Relaxed point defects in Na3ErV2O8 (P21/c)

Each is one defect in a periodic cell, named by the atoms that it adds and removes. Nearby atoms may have rearranged, and its site needn't be the most stable one. Unless it was free, the lattice is the bulk crystal's, which may come from another functional.

Zn in place of one Na atom (Er8Na23O64V16Zn, charge -1, atomic moments summing to 1.9 μB), loosely relaxed in HSE06:
112
Lattice="0.3869 9.7011 7.142 -0.3869 9.7011 -7.142 -10.543 0 7.1592" pbc="T T T"
O -0.583 8.347 -5.357
O -1.988 10.912 -3.72
Er -0.228 9.705 -3.556
O -3.896 8.328 -3.351
O -1.281 8.298 -2.238
Na -0.157 6.224 -2.079
Na -0.135 15.964 -2.076
V -2.943 7.892 -1.997
O -5.201 11.1 -1.865
O -3.179 6.207 -1.699
Na -2.771 11.045 -1.467
O -1.655 3.531 -1.43
O -1.66 13.2 -1.41
O -3.509 8.748 -0.691
O -9.237 8.873 -0.471
Na -5.571 9.531 -0.164
O -4.553 13.282 -0.212
Er -2.73 14.547 0.006
Er -2.723 4.827 0.053
O -6.377 6.135 0.208
O -0.912 6.148 0.236
Zn -10.734 9.888 0.232
O -0.892 15.795 0.216
O -1.575 0.882 0.604
O -7.309 10.748 0.621
O -1.923 10.662 0.716
O -3.821 6.201 1.405
O -3.804 15.913 1.389
Na -2.694 18.094 1.449
Na -8.193 8.304 1.541
Na -2.683 8.337 1.454
V -5.483 6.62 1.586
V 0.002 6.642 1.597
V -5.475 16.309 1.585
V 0.007 16.325 1.574
O -2.241 3.479 1.691
O -2.287 13.189 1.74
O -5.733 8.326 1.83
O -7.831 13.17 1.754
V -2.441 1.704 1.931
O -0.223 8.342 1.856
V -8.014 11.455 1.927
O -9.687 10.917 1.971
V -2.522 11.487 2.026
O -4.142 1.159 2.059
Na -5.248 3.35 2.082
Na -5.322 13.167 2.098
O -4.183 11.063 2.224
O -6.09 5.809 2.895
O -0.598 5.833 2.912
O -6.06 15.473 2.893
O -0.609 15.548 2.9
O -7.163 10.918 3.31
O -1.619 11.011 3.396
Na -2.472 4.746 3.608
Na -7.98 4.797 3.594
Er -5.288 9.689 3.56
Na -2.531 14.554 3.595
Na -8.078 14.671 3.56
O -8.919 8.408 3.826
O -3.499 8.389 3.76
O -4.484 3.909 4.244
O -9.95 13.563 4.221
O -4.456 13.575 4.234
O -9.918 3.798 4.251
O -0.935 8.319 4.912
Na -5.239 6.211 5.036
O -6.357 8.361 4.991
Na -5.284 16.022 5.047
V -2.583 7.907 5.13
O -6.373 18.24 5.103
V -8.016 7.915 5.188
O -10.264 11.064 5.316
O -4.89 11.071 5.292
V -8.081 17.725 5.3
O -8.245 6.203 5.424
O -2.806 6.207 5.42
V -10.54 12.766 5.548
V -5.07 12.78 5.548
O -8.326 15.948 5.484
Na -7.785 1.342 5.592
V -10.549 3.064 5.595
V -5.069 3.084 5.557
Na -7.812 11.084 5.632
O -6.739 3.509 5.746
Na -2.324 11.016 5.738
O -6.729 13.231 5.716
O -3.162 8.753 6.435
O -8.617 8.709 6.51
O -9.662 3.629 6.943
O -9.638 13.27 6.91
O -4.162 13.255 6.923
Er -7.824 14.582 7.098
Er -7.813 4.859 7.153
Na -5.066 9.731 7.19
Na -10.418 9.855 7.296
O -5.977 6.094 7.353
O -7.043 10.672 7.788
O -8.875 6.192 8.574
O -8.885 15.859 8.592
Na -7.801 8.336 8.71
O -7.4 13.184 8.845
O -5.377 8.292 8.992
V -7.621 11.492 9.107
Na -10.414 3.478 9.218
Na -10.373 13.191 9.234
O -9.285 11.05 9.326
O -6.662 11.04 10.451
Er -4.88 9.692 10.699
Er -10.322 9.689 10.776
O -8.542 8.52 10.961
O -9.928 11.033 12.599

Sn in place of one Na atom (Er8Na23O64SnV16, charge +3), loosely relaxed in r2SCAN:
112
Lattice="0.3869 9.7011 7.142 -0.3869 9.7011 -7.142 -10.543 0 7.1592" pbc="T T T"
O -0.733 8.405 -5.567
O -1.921 10.942 -3.879
O -3.901 8.394 -3.304
O -1.252 8.328 -2.288
Na -0.136 6.23 -2.078
Na -0.169 15.768 -2.102
V -2.919 7.919 -1.971
O -5.2 11.101 -1.884
O -3.189 6.216 -1.711
Na -2.728 11.051 -1.457
O -1.66 3.519 -1.392
O -1.651 13.158 -1.392
O -3.432 8.784 -0.637
O -4.589 13.254 -0.163
Er -2.758 4.877 -0.008
Er -2.766 14.502 -0.023
Na -5.26 9.862 0.112
O -6.365 6.147 0.211
O -0.955 6.194 0.233
O -0.842 15.67 0.187
O -1.709 0.983 0.502
O -7.31 10.706 0.454
O -1.874 10.68 0.745
O -3.794 15.843 1.449
O -3.772 6.118 1.506
Na -8.01 8.189 1.528
Na -2.699 8.323 1.508
V 0.004 16.299 1.519
V -5.443 6.606 1.602
V -0.016 6.671 1.598
O -9.816 10.711 1.634
V -5.474 16.292 1.601
O -2.277 3.454 1.733
O -7.948 13.068 1.708
O -2.3 13.213 1.732
Na -2.823 17.953 1.652
O -5.577 8.332 1.849
V -8.089 11.343 1.762
V -2.434 1.752 1.92
O -0.262 8.385 1.913
V -2.524 11.516 2.035
O -4.062 1.252 2.111
Na -5.257 3.445 2.119
Na -5.306 13.161 2.104
O -4.202 11.045 2.178
O -6.119 5.842 2.921
O -0.601 5.832 2.922
O -6.115 15.416 2.877
O -0.615 15.612 2.898
O -7.284 10.761 3.165
Na -2.609 5.017 3.478
O -1.615 11.089 3.456
Na -2.625 14.683 3.469
Er -10.663 9.637 3.585
Er -5.268 9.698 3.575
Er 0.118 9.762 3.571
Na -7.913 4.709 3.685
O -8.927 8.313 3.7
Na -7.937 14.389 3.673
O -3.255 8.637 3.984
O -9.941 13.571 4.236
O -4.421 13.554 4.232
O -9.924 3.781 4.257
O -4.423 3.981 4.278
Na -5.24 6.23 5.049
O -6.337 8.351 4.972
Na -5.283 15.951 5.035
O -6.477 18.15 5.048
V -8.015 7.882 5.119
O -10.276 11.015 5.239
V -8.105 17.65 5.237
O -4.964 11.064 5.303
O -8.239 6.184 5.419
O -2.598 6.331 5.447
V -2.452 8.055 5.389
O -8.262 15.948 5.422
Na -7.721 1.449 5.497
O -0.725 8.684 5.52
V -10.544 3.097 5.637
V -5.065 3.105 5.553
Na -7.838 11.078 5.64
Na -2.532 11.211 5.628
V -10.525 12.728 5.558
V -5.097 12.79 5.551
O -6.768 13.279 5.648
O -6.746 3.556 5.704
O -8.66 8.715 6.412
O -3.232 8.695 6.696
O -8.832 18.416 6.656
O -9.586 13.205 6.924
O -4.172 13.247 6.941
O -9.698 3.726 6.969
Na -5.288 9.526 7.035
Sn -10.541 0.002 7.158
Er -7.776 4.896 7.175
Na -10.533 9.708 7.16
Er -7.781 14.52 7.163
O -5.954 6.145 7.319
O -7.108 10.614 7.788
O -8.891 6.238 8.549
O -8.881 15.879 8.547
Na -7.813 8.343 8.615
O -7.353 13.18 8.864
O -5.341 8.296 9.038
V -7.624 11.477 9.121
Na -10.405 13.17 9.234
Na -10.372 3.631 9.258
O -9.292 11.068 9.436
O -6.644 11.003 10.456
Er -4.884 9.7 10.719
O -8.619 8.461 11.038
O -9.808 10.992 12.72

Sn in place of one Na atom (Er8Na23O64SnV16, charge +1), loosely relaxed in r2SCAN:
112
Lattice="0.3869 9.7011 7.142 -0.3869 9.7011 -7.142 -10.543 0 7.1592" pbc="T T T"
O -0.624 8.331 -5.315
O -1.953 11.002 -3.838
O -3.878 8.425 -3.378
O -1.305 8.332 -2.221
Na -0.147 6.231 -2.082
Na -0.158 15.94 -2.123
V -2.97 7.907 -2.011
O -5.327 11.036 -1.831
O -3.225 6.213 -1.74
O -1.685 3.527 -1.438
Sn -2.71 11.066 -1.392
O -1.659 13.162 -1.319
O -3.555 8.768 -0.67
Na -5.687 9.433 -0.181
O -4.504 13.203 -0.208
Er -2.739 4.853 -0.013
Er -2.758 14.609 0.01
O -6.341 6.128 0.22
O -0.936 6.164 0.199
O -0.886 15.792 0.192
O -1.951 0.975 0.62
O -7.382 10.648 0.674
O -1.916 10.679 0.664
O -3.792 15.905 1.444
O -3.771 6.187 1.454
Na -8.181 8.327 1.52
Na -2.685 8.342 1.464
Na -2.701 18.062 1.473
V -5.45 6.623 1.614
V -0.026 6.644 1.589
V -5.479 16.313 1.599
V 0.001 16.317 1.583
O -2.315 3.506 1.715
O -7.766 13.184 1.745
O -2.272 13.211 1.746
O -5.695 8.336 1.848
O -0.253 8.354 1.874
V -2.538 1.794 1.951
V -7.999 11.471 1.992
V -2.514 11.523 2.042
Na -5.326 3.457 2.096
Na -5.326 13.184 2.105
O -4.199 1.342 2.192
O -9.674 11.03 2.166
O -4.17 11.11 2.238
O -6.065 5.806 2.937
O -0.638 5.806 2.903
O -6.09 15.487 2.916
O -0.613 15.511 2.912
Na -2.707 5.042 3.41
O -7.102 10.972 3.382
O -1.592 11.021 3.392
Na -8.024 4.905 3.571
Er -10.708 9.674 3.569
Er -5.274 9.704 3.57
Na -7.984 14.516 3.618
Na -2.53 14.549 3.589
O -8.886 8.435 3.794
O -3.42 8.461 3.766
O -4.466 3.86 4.243
O -4.453 13.594 4.242
O -9.912 3.922 4.276
O -9.929 13.599 4.274
O -6.312 8.383 5.03
O -0.865 8.374 5.021
Na -5.259 15.874 5.039
O -6.318 18.046 5.015
Na -5.277 6.211 5.086
V -2.544 7.937 5.16
V -7.993 7.951 5.193
V -8.002 17.621 5.189
O -4.858 11.066 5.31
O -2.795 6.218 5.398
O -10.401 11.054 5.363
O -8.245 15.912 5.441
O -8.235 6.244 5.45
V -10.546 3.094 5.584
V -5.101 3.065 5.569
V -10.499 12.781 5.61
V -5.077 12.781 5.563
Na -7.861 1.4 5.687
Na -7.772 11.079 5.673
Na -2.417 11.085 5.667
O -6.752 13.236 5.721
O -6.751 3.548 5.761
O -3.174 8.738 6.483
O -8.608 8.79 6.503
O -8.605 18.443 6.512
O -9.672 3.601 6.983
O -9.578 13.235 6.983
O -4.181 13.282 6.951
Na -5.16 9.605 7.063
Na -10.536 0.023 7.172
Er -7.842 4.862 7.182
Er -7.778 14.562 7.174
O -5.966 6.078 7.356
Na -10.36 9.884 7.369
O -6.992 10.676 7.825
O -8.891 6.216 8.577
O -8.864 15.883 8.592
Na -7.791 8.319 8.655
O -7.382 13.194 8.91
O -5.376 8.322 8.971
V -7.634 11.482 9.14
Na -10.421 3.482 9.291
O -9.314 11.027 9.289
Na -10.355 13.216 9.292
O -6.758 10.966 10.535
Er -4.943 9.691 10.672
Er -10.325 9.698 10.776
O -8.513 8.425 10.945
O -9.893 11.085 12.476

Sn in place of one Na atom (Er8Na23O64SnV16, charge -1, atomic moments summing to 1.9 μB), loosely relaxed in r2SCAN:
112
Lattice="0.3869 9.7011 7.142 -0.3869 9.7011 -7.142 -10.543 0 7.1592" pbc="T T T"
O -0.714 8.203 -5.1
O -2.001 10.946 -3.818
Er -0.204 9.712 -3.535
O -3.798 8.464 -3.348
Na -0.168 6.176 -2.09
O -1.232 8.358 -2.083
Na -0.135 15.892 -2.109
V -2.923 7.937 -1.956
O -5.213 11.073 -1.827
O -3.189 6.228 -1.731
O -1.69 3.571 -1.467
Na -2.773 11.074 -1.508
O -1.687 13.203 -1.407
O -3.55 8.749 -0.633
O -4.57 13.291 -0.187
Na -0.059 9.615 -0.073
Er -2.726 4.838 -0.01
Na -5.467 9.72 0.018
Er -2.74 14.563 0
O -6.373 6.123 0.207
O -0.897 6.1 0.192
O -0.898 15.814 0.239
O -1.921 1.129 0.535
O -1.921 10.661 0.639
O -7.396 10.656 0.679
O -3.79 6.221 1.408
O -3.803 15.871 1.445
Na -8.155 8.327 1.489
Na -2.723 8.349 1.493
Na -2.77 18.019 1.541
V -5.467 6.63 1.588
V -0.005 6.617 1.574
V -5.483 16.312 1.596
O -2.318 13.18 1.726
V -0.014 16.23 1.67
O -2.327 3.567 1.76
O -5.722 8.341 1.847
O -0.278 8.33 1.798
O -7.754 13.187 1.755
V -2.557 1.834 1.963
V -7.999 11.474 2.012
V -2.542 11.47 1.968
O -4.231 1.334 2.143
Na -5.289 3.492 2.103
O -4.221 11.03 2.145
Na -5.309 13.176 2.089
O -9.672 11.037 2.207
O -6.063 5.806 2.92
O -0.613 5.816 2.912
O -0.605 15.329 2.945
O -6.11 15.515 2.928
O -1.619 10.984 3.348
O -7.095 10.971 3.396
Er -5.262 0.009 3.571
Na -7.989 4.842 3.57
Na -2.567 4.904 3.558
Er -5.272 9.691 3.584
Na -7.979 14.483 3.635
Na -2.55 14.491 3.624
O -8.886 8.442 3.788
O -3.436 8.48 3.778
O -9.849 3.792 4.211
O -4.465 3.906 4.247
O -4.508 13.595 4.234
O -9.945 13.583 4.252
O -6.317 8.344 5.013
O -0.785 8.374 4.987
O -6.293 18.066 4.966
Na -5.227 6.212 5.061
Na -5.24 15.94 5.055
V -7.978 17.6 5.125
V -8.001 7.917 5.173
V -2.515 7.932 5.153
O -10.295 11.062 5.35
O -4.848 11.068 5.313
O -8.261 6.205 5.417
O -2.772 6.21 5.416
O -8.263 15.88 5.421
V -10.541 3.073 5.563
V -5.079 3.081 5.568
Na -2.447 11.153 5.583
V -10.551 12.776 5.587
V -5.111 12.778 5.565
Na -7.819 1.35 5.662
O -6.76 3.5 5.737
Na -7.85 11.044 5.696
O -6.792 13.195 5.734
O -8.618 8.737 6.498
O -3.071 8.775 6.507
O -8.628 18.433 6.501
Sn 0.219 9.509 6.918
O -4.2 13.294 6.937
O -9.66 3.568 6.993
O -9.66 13.306 6.969
Er -7.846 4.826 7.155
Na -5.015 9.708 7.157
Er -7.826 14.568 7.154
O -5.993 6.104 7.352
O -6.954 10.645 7.81
O -8.868 6.207 8.563
Na -7.757 8.335 8.62
O -8.861 15.874 8.635
O -7.33 13.184 8.862
O -5.3 8.327 8.979
V -7.582 11.476 9.121
Na -10.421 3.456 9.259
O -9.267 11.049 9.256
Na -10.391 13.122 9.263
O -6.705 10.982 10.524
Er -10.32 9.698 10.631
O -8.513 8.466 10.885
O -9.918 10.968 12.478

Sn in place of one Na atom (Er8Na23O64SnV16, atomic moments summing to 0.9 μB), loosely relaxed in r2SCAN:
112
Lattice="0.3869 9.7011 7.142 -0.3869 9.7011 -7.142 -10.543 0 7.1592" pbc="T T T"
O -0.687 8.322 -5.327
O -1.968 10.926 -3.966
O -3.911 8.395 -3.329
Na -0.156 6.185 -2.157
O -1.305 8.288 -2.216
Na -0.129 15.91 -2.176
V -2.974 7.868 -1.975
O -3.198 6.147 -1.794
O -0.228 11.009 -1.797
O -5.575 11.055 -1.779
Sn -2.426 11.17 -1.536
O -1.642 3.492 -1.403
O -1.731 13.176 -1.376
O -3.58 8.562 -0.578
O -4.609 13.283 -0.207
Na -5.541 9.555 -0.075
Er -2.769 14.564 -0.053
Er -2.719 4.86 -0.037
O -0.912 15.801 0.138
O -0.919 6.158 0.163
O -6.334 6.086 0.261
O -1.924 10.674 0.632
O -7.384 10.608 0.73
O -3.758 6.15 1.478
Na -8.16 8.316 1.482
Na -2.675 8.332 1.5
O -3.782 15.887 1.452
V -0.028 16.314 1.531
Na -2.724 18.045 1.52
V -5.435 6.603 1.639
V -0.03 6.65 1.561
V -5.465 16.322 1.633
O -2.334 3.482 1.687
O -7.732 13.171 1.749
O -2.316 13.194 1.712
V -2.565 1.766 1.865
O -5.687 8.317 1.87
O -0.27 8.359 1.853
V -7.996 11.464 2.03
V -2.528 11.5 1.998
O -4.227 1.297 2.128
Na -5.288 3.457 2.061
Na -5.309 13.158 2.061
O -9.665 11.03 2.212
O -4.186 11.061 2.202
O -0.624 15.465 2.846
O -0.65 5.802 2.866
O -6.044 5.799 2.973
O -6.061 15.499 2.96
O -1.589 10.998 3.347
Na -2.685 4.979 3.426
O -7.097 10.982 3.426
Na -2.668 14.702 3.403
Er -10.712 9.638 3.586
Er -5.28 9.694 3.581
O -8.887 8.404 3.748
Na -7.86 14.399 3.724
Na -7.861 4.715 3.757
O -3.419 8.483 3.785
O -4.454 3.777 4.201
O -9.87 13.601 4.211
O -4.439 13.551 4.193
O -9.891 3.918 4.297
O -6.327 8.362 5.011
O -0.865 8.366 5.022
O -6.335 18.042 5.03
Na -5.278 6.221 5.129
Na -5.26 15.917 5.103
V -8.01 7.948 5.168
V -2.547 7.929 5.168
V -8.011 17.6 5.187
O -4.857 11.056 5.324
O -2.827 6.213 5.367
O -8.257 6.254 5.476
V -5.063 12.78 5.536
O -8.216 15.894 5.465
V -10.51 3.07 5.603
V -5.144 3.075 5.554
Na -2.406 11.112 5.567
V -10.433 12.851 5.61
Na -7.785 1.348 5.713
O -6.787 3.652 5.678
Na -7.719 11.079 5.696
O -6.732 13.249 5.706
O -8.628 8.838 6.446
O -3.178 8.697 6.508
O -8.636 18.431 6.498
O -4.164 13.29 6.915
O -9.637 3.565 7.009
Na 0.322 9.647 7.086
O -9.53 13.178 7.069
Er -7.837 4.866 7.211
Na -5.025 9.748 7.212
Er -7.799 14.526 7.211
O -5.983 6.109 7.401
Na -10.357 9.923 7.362
O -1.607 10.681 7.652
O -6.99 10.664 7.819
O -8.89 15.922 8.527
O -8.893 6.248 8.555
Na -7.76 8.327 8.619
O -5.347 8.331 9.009
O -7.327 13.178 8.952
V -7.636 11.467 9.138
Na -10.425 3.461 9.311
O -9.318 11.02 9.284
Na -10.383 13.21 9.321
O -6.798 10.9 10.525
Er -4.919 9.7 10.735
Er -10.318 9.683 10.762
O -8.533 8.372 10.934
O -9.865 11.064 12.461

Sn in place of one Na atom (Er8Na23O64SnV16, charge +2, atomic moments summing to 0.9 μB), loosely relaxed in r2SCAN:
112
Lattice="0.3869 9.7011 7.142 -0.3869 9.7011 -7.142 -10.543 0 7.1592" pbc="T T T"
O -0.697 8.365 -5.448
O -1.942 10.946 -3.869
O -3.862 8.422 -3.337
O -1.247 8.327 -2.237
Na -0.124 6.222 -2.096
Na -0.169 15.832 -2.119
V -2.924 7.924 -1.98
O -5.214 11.094 -1.87
O -3.212 6.221 -1.723
Na -2.738 11.058 -1.489
O -1.665 3.527 -1.421
O -1.65 13.16 -1.38
O -3.475 8.778 -0.654
O -4.583 13.272 -0.183
Er -2.75 4.872 -0.023
Er -2.754 14.522 -0.027
Na -5.293 9.858 0.107
O -6.362 6.132 0.218
O -0.944 6.175 0.203
O -0.861 15.727 0.191
O -1.817 0.976 0.531
O -7.32 10.7 0.536
O -1.897 10.677 0.706
O -3.788 15.854 1.447
O -3.766 6.149 1.477
Na -8.041 8.221 1.537
Na -2.699 8.342 1.489
V -5.442 6.617 1.6
V -0.018 6.654 1.578
V -5.469 16.295 1.606
V -0.001 16.283 1.56
Na -2.804 17.99 1.588
O -2.286 3.477 1.723
O -7.891 13.114 1.741
O -2.316 13.206 1.727
O -5.619 8.339 1.843
O -9.764 10.8 1.805
V -2.482 1.775 1.937
O -0.266 8.368 1.884
V -8.055 11.387 1.856
V -2.537 11.503 2.008
O -4.124 1.303 2.144
Na -5.269 3.447 2.101
Na -5.306 13.164 2.089
O -4.214 11.039 2.159
O -6.09 5.838 2.926
O -0.607 5.815 2.9
O -6.102 15.441 2.899
O -0.622 15.534 2.909
O -7.222 10.831 3.259
Na -2.644 5.041 3.434
O -1.626 11.053 3.417
Na -2.629 14.659 3.486
Er -10.678 9.657 3.604
Er -5.269 9.698 3.576
Er 0.136 9.741 3.553
Na -7.91 4.739 3.669
O -8.914 8.347 3.74
Na -7.898 14.363 3.717
O -3.317 8.566 3.891
O -9.917 3.861 4.244
O -4.449 13.558 4.226
O -4.437 3.956 4.254
O -9.934 13.587 4.255
O -6.325 8.358 4.995
O -6.416 18.096 5.012
Na -5.234 6.231 5.065
V -8.003 7.895 5.148
Na -5.272 15.948 5.052
V -8.059 17.625 5.219
V -2.487 8.011 5.297
O -0.778 8.596 5.349
O -10.27 11.032 5.27
O -4.924 11.058 5.309
O -8.224 6.192 5.427
O -2.651 6.285 5.413
O -8.254 15.923 5.432
V -5.072 3.102 5.547
Na -7.739 1.41 5.564
V -10.54 3.115 5.594
Na -2.502 11.175 5.622
V -10.522 12.745 5.576
V -5.097 12.78 5.552
O -6.753 3.545 5.706
Na -7.837 11.06 5.658
O -6.773 13.25 5.675
O -8.64 8.721 6.452
O -3.224 8.701 6.615
O -8.724 18.422 6.626
O -4.177 13.263 6.934
O -9.68 3.671 6.962
Na -5.258 9.535 7.041
O -9.597 13.224 6.952
Sn -10.541 -0.002 7.158
Er -7.787 4.875 7.181
Na -10.528 9.717 7.168
Er -7.79 14.525 7.176
O -5.957 6.124 7.337
O -7.069 10.622 7.804
O -8.89 6.236 8.535
Na -7.802 8.337 8.648
O -8.876 15.871 8.574
O -7.332 13.175 8.878
O -5.329 8.304 9.022
V -7.62 11.473 9.131
Na -10.371 3.57 9.275
Na -10.416 13.175 9.251
O -9.298 11.066 9.384
O -6.683 10.972 10.489
Er -4.884 9.698 10.718
O -8.598 8.455 11.025
O -9.844 11.033 12.603

Sn in place of one Na atom (Er8Na23O64SnV16, charge +3), loosely relaxed in HSE06:
112
Lattice="0.3869 9.7011 7.142 -0.3869 9.7011 -7.142 -10.543 0 7.1592" pbc="T T T"
O -0.577 8.261 -5.348
O -3.851 8.344 -3.469
O -2.172 10.903 -3.322
O -1.28 8.174 -2.404
V -2.921 7.913 -2.126
Na -0.13 15.97 -2.135
O -4.818 11.132 -1.808
O -3.273 6.311 -1.645
O -1.692 3.51 -1.388
Sn -2.827 11.037 -1.412
O -1.891 12.886 -1.341
O -3.362 9.088 -0.906
Na -5.658 9.458 -0.189
O -4.564 13.327 -0.153
Er -2.749 4.828 0.028
Er -2.747 14.639 0
Na -0.008 19.367 -0.019
O -6.38 6.088 0.241
O -0.954 6.146 0.204
O -0.851 15.733 0.154
O -1.97 10.798 0.401
O -7.398 10.673 0.632
O -1.818 0.892 1.078
O -3.803 6.16 1.447
O -3.813 15.892 1.406
Na -2.668 18 1.436
Na -8.181 8.277 1.5
Na -2.679 8.291 1.466
V -5.476 6.608 1.599
V -0.027 6.648 1.559
V -5.487 16.3 1.584
V 0.009 16.255 1.558
O -7.816 13.172 1.724
O -2.321 13.208 1.735
O -5.655 8.325 1.795
O -0.233 8.356 1.826
O -2.295 3.438 1.862
V -2.532 11.533 1.91
V -8.009 11.466 1.952
Na -5.359 3.501 2.119
O -4.147 11.092 2.143
V -2.545 1.789 2.247
O -9.683 11.033 2.162
Na -5.375 13.189 2.176
O -4.188 1.407 2.276
O -6.088 5.844 2.928
O -0.629 5.851 2.878
O -6.103 15.487 2.882
O -0.639 15.469 2.858
O -1.561 10.97 3.156
O -7.082 10.983 3.309
Na -2.717 5.168 3.409
Na -8.112 4.977 3.467
Er -10.691 9.641 3.499
Er -5.271 9.704 3.534
Na -2.548 14.54 3.622
Na -8.081 14.551 3.558
O -8.902 8.45 3.795
O -3.411 8.467 3.785
O -9.953 3.893 4.269
O -4.467 4.013 4.327
O -10.105 13.588 4.311
O -4.469 13.606 4.294
O -6.332 8.408 4.988
O -0.85 8.373 4.988
Na -5.306 15.837 5.048
O -6.283 18.1 5.041
Na -10.654 6.167 5.056
Na -5.265 6.289 5.065
V -7.996 7.951 5.17
V -2.52 7.987 5.167
V -7.964 17.626 5.18
O -10.328 11.027 5.307
O -4.846 11.065 5.273
O -8.214 6.25 5.416
O -2.772 6.285 5.44
O -8.194 15.922 5.415
V -10.566 3.08 5.572
V -5.03 3.153 5.607
Na -7.756 11.048 5.643
V -10.613 12.694 5.591
V -5.064 12.755 5.585
Na -7.956 1.406 5.685
O -6.692 3.438 5.783
O -6.734 13.181 5.764
Na -2.428 11.095 5.859
O -8.589 8.765 6.48
O -3.085 8.84 6.475
O -8.597 18.42 6.48
O -9.644 3.572 6.925
O -9.712 13.193 6.931
Na -5.218 9.497 6.961
O -4.142 13.213 6.963
Er -7.83 4.856 7.141
Er -7.811 14.516 7.136
O -5.981 6.111 7.347
Na -10.283 9.952 7.397
O -6.953 10.648 7.88
O -8.914 6.173 8.54
Na -7.785 8.279 8.629
O -8.873 15.805 8.601
O -7.394 13.16 8.876
O -5.355 8.311 8.969
Na -10.341 3.541 9.202
V -7.568 11.466 9.174
O -9.232 11.007 9.325
Na -10.353 13.158 9.296
Er -4.945 9.631 10.634
O -6.643 11.02 10.57
Er -10.295 9.67 10.749
O -8.456 8.431 10.943
O -9.979 11.073 12.465

Sn in place of one Na atom (Er8Na23O64SnV16, charge +2, atomic moments summing to 0.9 μB), loosely relaxed in HSE06:
112
Lattice="0.3869 9.7011 7.142 -0.3869 9.7011 -7.142 -10.543 0 7.1592" pbc="T T T"
O -0.601 8.297 -5.317
O -2.118 10.964 -3.528
O -3.866 8.373 -3.431
O -1.304 8.243 -2.329
Na -0.123 6.207 -2.097
V -2.95 7.91 -2.08
Na -0.134 15.965 -2.133
O -4.969 11.087 -1.854
O -3.263 6.269 -1.684
O -1.681 3.524 -1.402
Sn -2.805 11.026 -1.423
O -1.764 13.001 -1.314
O -3.453 8.96 -0.814
Na -5.673 9.464 -0.185
O -4.529 13.276 -0.205
Er -2.744 4.844 0.012
Na -10.915 9.712 0.037
Er -2.732 14.616 0.007
O -6.369 6.113 0.242
O -0.952 6.166 0.203
O -0.863 15.773 0.184
O -1.961 10.732 0.55
O -7.408 10.671 0.654
O -1.89 0.931 0.882
O -3.796 6.19 1.434
Na -2.683 8.331 1.438
O -3.809 15.886 1.419
Na -2.682 18.024 1.446
Na -8.175 8.301 1.525
V -5.467 6.623 1.604
V -0.03 6.653 1.566
V -5.481 16.302 1.595
V 0.004 16.292 1.578
O -7.8 13.172 1.744
O -2.301 13.201 1.745
O -2.31 3.468 1.792
O -5.681 8.334 1.817
O -0.238 8.358 1.85
V -8.016 11.467 1.972
V -2.529 11.522 1.982
V -2.554 1.794 2.118
Na -5.347 3.492 2.097
Na -5.349 13.187 2.127
O -4.205 1.394 2.227
O -9.69 11.036 2.168
O -4.163 11.101 2.192
O -6.069 5.838 2.928
O -0.628 5.835 2.877
O -6.094 15.492 2.898
O -0.625 15.493 2.882
O -7.104 10.969 3.334
O -1.595 10.99 3.287
Na -2.713 5.122 3.409
Na -8.066 4.947 3.52
Er -10.711 9.67 3.549
Er -5.272 9.707 3.551
Na -7.996 14.482 3.639
Na -2.549 14.55 3.605
O -8.914 8.443 3.822
O -3.431 8.445 3.782
O -9.935 3.906 4.281
O -4.486 3.962 4.283
O -10.02 13.601 4.309
O -4.473 13.594 4.266
O -6.337 8.405 5.005
O -0.873 8.376 4.997
O -6.308 18.098 5.03
Na -5.27 6.267 5.08
Na -5.295 15.861 5.054
V -8 7.954 5.192
V -2.539 7.961 5.163
V -7.982 17.635 5.192
O -10.343 11.047 5.334
O -4.867 11.073 5.294
O -8.21 6.251 5.437
O -2.773 6.255 5.429
O -8.204 15.932 5.434
V -10.556 3.093 5.581
V -5.05 3.112 5.573
V -10.554 12.737 5.607
V -5.073 12.772 5.571
Na -7.939 1.405 5.691
Na -7.764 11.063 5.668
O -6.74 13.217 5.747
O -6.707 3.46 5.783
Na -2.399 11.074 5.78
O -8.593 8.768 6.504
O -3.132 8.792 6.469
O -8.597 18.431 6.501
O -9.652 3.583 6.949
O -4.161 13.254 6.944
Na -5.206 9.539 7.004
O -9.644 13.218 6.958
Er -7.828 4.855 7.163
Er -7.804 14.541 7.162
O -5.972 6.093 7.361
Na -10.322 9.934 7.387
O -6.976 10.659 7.88
O -8.916 6.195 8.537
O -8.874 15.851 8.602
Na -7.792 8.292 8.659
O -7.387 13.174 8.896
O -5.352 8.31 8.973
Na -10.365 3.543 9.25
V -7.593 11.477 9.176
O -9.259 11.025 9.331
Na -10.361 13.19 9.295
Er -4.936 9.665 10.649
O -6.686 11.01 10.567
Er -10.322 9.688 10.765
O -8.491 8.436 10.964
O -9.952 11.087 12.476
